Relaxed structures: Fm-3m Au(100) on Pm-3m Na3OCl(100)

5 cells of Au(100) on 2 of Na3OCl(100), with [031] along [011]; the film is strained by −3.6% and −3.6% in the plane and +5.4% along its normal. The learned potential PET-MAD placed the film on the substrate, for up to three pairs of terminations. DFT then relaxed up to 6 Å on each side of the interface, with the rest of the substrate held and the rest of the film rigid, and the same atoms of each slab alone.

The interface (Au30Cl10Na30O10), relaxed in r2SCAN+rVV10:
80
Lattice="4.4327 4.4327 0 -4.4327 4.4327 0 0 0 48" pbc="T T F"
Na -2.216 2.217 7.316
Na 2.217 2.217 7.316
Cl -0.008 4.435 7.422
Cl 4.425 4.435 7.422
O -2.217 2.218 9.493
Na -0.001 2.222 9.508
O 2.216 2.218 9.493
Na -2.228 4.434 9.513
Na 2.204 4.435 9.513
Na -0.001 6.655 9.508
Cl -0.004 0.008 11.718
Na 2.211 2.21 11.713
Cl -0.004 4.44 11.718
Na 2.211 6.643 11.713
O -2.216 2.216 13.926
Na 0 2.216 13.926
O 2.216 2.216 13.926
Na -2.216 4.433 13.926
Na 2.216 4.433 13.926
Na 0 6.649 13.926
Cl 0 0 16.142
Na -2.216 2.216 16.142
Na 2.216 2.216 16.142
Cl 0 4.433 16.142
O -2.216 2.216 18.359
Na 0 2.216 18.359
O 2.216 2.216 18.359
Na -2.216 4.433 18.359
Na 2.216 4.433 18.359
Na 0 6.649 18.359
Cl 0 0 20.575
Na -2.216 2.216 20.575
Na 2.216 2.216 20.575
Cl 0 4.433 20.575
O -2.216 2.216 22.791
Na 0 2.216 22.791
O 2.216 2.216 22.791
Na -2.216 4.433 22.791
Na 2.216 4.433 22.791
Na 0 6.649 22.791
Cl -0.004 0.005 24.971
Na -2.215 2.218 24.989
Cl 0.009 4.431 24.971
Na -2.213 6.647 25.038
O -2.211 2.218 27.157
Na -0.024 1.715 27.337
Na -1.707 4.403 27.336
Na 1.722 4.464 27.337
O -2.209 6.649 27.285
Na 0.037 7.152 27.336
Au -2.206 6.65 29.533
Au -0.449 3.138 29.881
Au -3.125 3.974 29.881
Au 3.147 4.894 29.881
Au 0.471 5.731 29.881
Au 0.48 1.346 31.98
Au -2.205 2.218 32.029
Au 1.355 3.966 31.981
Au -1.332 4.904 31.98
Au -0.457 7.524 31.981
Au -0.432 3.111 34.147
Au -3.097 3.992 34.147
Au 3.121 4.878 34.148
Au 0.455 5.759 34.148
Au -2.205 6.651 34.147
Au 0.454 1.331 36.306
Au -2.205 2.218 36.306
Au 1.341 3.991 36.306
Au -1.319 4.878 36.306
Au -0.432 7.537 36.306
Au -0.437 3.097 38.487
Au -3.096 3.984 38.487
Au 3.11 4.87 38.487
Au 0.45 5.757 38.487
Au -2.21 6.643 38.487
Au 0.452 1.324 40.67
Au -2.208 2.211 40.67
Au 1.338 3.984 40.67
Au -1.321 4.87 40.67
Au -0.435 7.53 40.67

The strained slab of Fm-3m Au(100) alone (Au30), relaxed in r2SCAN+rVV10:
30
Lattice="4.4327 4.4327 0 -4.4327 4.4327 0 0 0 24" pbc="T T F"
Au -0.428 3.103 6.603
Au -3.088 3.99 6.603
Au 3.118 4.876 6.602
Au 0.459 5.763 6.603
Au -2.201 6.649 6.603
Au 0.456 1.332 8.757
Au -2.204 2.219 8.757
Au 1.343 3.992 8.756
Au -1.317 4.878 8.757
Au -0.43 7.538 8.758
Au -0.432 3.107 10.916
Au -3.091 3.994 10.916
Au 3.114 4.881 10.916
Au 0.455 5.767 10.916
Au -2.205 6.654 10.916
Au 0.454 1.335 13.079
Au -2.206 2.222 13.079
Au 1.34 3.995 13.079
Au -1.319 4.881 13.079
Au -0.433 7.541 13.079
Au -0.437 3.101 15.26
Au -3.097 3.987 15.26
Au 3.109 4.874 15.26
Au 0.449 5.76 15.26
Au -2.21 6.647 15.26
Au 0.451 1.328 17.443
Au -2.208 2.215 17.443
Au 1.338 3.988 17.443
Au -1.322 4.874 17.443
Au -0.435 7.534 17.443

The interface (Au30Cl10Na30O10), relaxed in r2SCAN+rVV10:
80
Lattice="4.4327 4.4327 0 -4.4327 4.4327 0 0 0 48" pbc="T T F"
Na 0.001 2.216 7.161
O 2.213 2.216 7.197
Na -2.214 4.433 7.159
Na 2.219 4.433 7.159
Na 0 6.649 7.161
O 2.213 6.649 7.197
Na 2.211 2.211 9.409
Cl -0.008 4.439 9.359
Cl 4.425 4.439 9.359
Na 2.211 6.644 9.409
O -2.216 2.216 11.628
Na 0 2.216 11.628
O 2.216 2.216 11.628
Na -2.216 4.433 11.628
Na 2.216 4.433 11.628
Na 0 6.649 11.628
Cl 0 0 13.844
Na -2.216 2.216 13.844
Na 2.216 2.216 13.844
Cl 0 4.433 13.844
O -2.216 2.216 16.06
Na 0 2.216 16.06
O 2.216 2.216 16.06
Na -2.216 4.433 16.06
Na 2.216 4.433 16.06
Na 0 6.649 16.06
Cl 0 0 18.277
Na -2.216 2.216 18.277
Na 2.216 2.216 18.277
Cl 0 4.433 18.277
O -2.216 2.216 20.493
Na 0 2.216 20.493
O 2.216 2.216 20.493
Na -2.216 4.433 20.493
Na 2.216 4.433 20.493
Na 0 6.649 20.493
Na -2.219 2.279 22.72
Cl 0.014 4.442 22.672
Cl 4.417 4.422 22.678
Na -2.211 6.582 22.722
Na 2.208 4.429 24.837
O -2.214 2.219 24.943
Na 0.001 2.221 24.942
O -2.219 6.641 24.95
Na 0 6.64 24.973
Na -2.21 4.43 25.082
Cl 0.072 4.429 26.897
Cl 4.354 4.425 26.942
Na 2.193 2.4 27.187
Na 2.242 6.463 27.171
Au 1.363 4.885 29.943
Au -0.408 8.417 29.899
Au 0.481 2.222 29.967
Au -2.172 3.102 30.007
Au -1.306 5.761 29.977
Au -1.294 1.323 32.107
Au 2.256 3.112 32.097
Au -0.406 3.994 32.133
Au -3.075 4.878 32.12
Au 0.473 6.655 32.109
Au 0.48 2.22 34.266
Au -2.183 3.102 34.272
Au 1.365 4.881 34.265
Au -1.299 5.769 34.269
Au -0.412 8.425 34.265
Au -1.297 1.332 36.426
Au 2.249 3.106 36.426
Au -0.41 3.992 36.426
Au -3.07 4.878 36.426
Au 0.476 6.652 36.426
Au 0.472 2.211 38.607
Au -2.188 3.098 38.607
Au 1.359 4.871 38.607
Au -1.301 5.758 38.607
Au -0.415 8.417 38.607
Au -1.299 1.325 40.79
Au 2.247 3.098 40.79
Au -0.413 3.985 40.79
Au -3.072 4.871 40.79
Au 0.474 6.644 40.79
